Relaxed crystal structures

CrH (P63/mmc), no spin, relaxed in r2SCAN:
{"group": "P6_3/mmc", "cell": {"a": 2.651, "c": 4.319}, "sites": [["Cr", "2c", "1/3", "2/3", 0.25], ["H", "2a", 0, 0, 0]]}

CrRh (P63/mmc), relaxed in r2SCAN:
{"group": "P6_3/mmc", "cell": {"a": 2.721, "c": 8.53}, "sites": [["Cr", "2a", 0, 0, 0], ["Rh", "2c", "1/3", "2/3", 0.25]]}

CrIr (P63/mmc), relaxed in r2SCAN:
{"group": "P6_3/mmc", "cell": {"a": 2.725, "c": 8.562}, "sites": [["Cr", "2a", 0, 0, 0], ["Ir", "2c", "1/3", "2/3", 0.25]]}

CrPt (P63/mmc), relaxed in r2SCAN:
{"group": "P6_3/mmc", "cell": {"a": 2.786, "c": 8.748}, "sites": [["Cr", "2a", 0, 0, 0], ["Pt", "2c", "1/3", "2/3", 0.25]]}

Cr3Pt (Cmcm), relaxed in r2SCAN:
{"group": "Cmcm", "cell": {"a": 5.763, "b": 8.99, "c": 4.412}, "sites": [["Cr", "4c", 0, 0.1407, 0.25], ["Cr", "8g", 0.2471, 0.4001, 0.25], ["Pt", "4c", 0, 0.6539, 0.25]]}

Cr2RhIr (P63/mmc), relaxed in r2SCAN:
{"group": "P6_3/mmc", "cell": {"a": 2.725, "c": 17.081}, "sites": [["Rh", "2a", 0, 0, 0], ["Ir", "2b", 0, 0, 0.25], ["Cr", "4f", "1/3", "2/3", 0.1247]]}
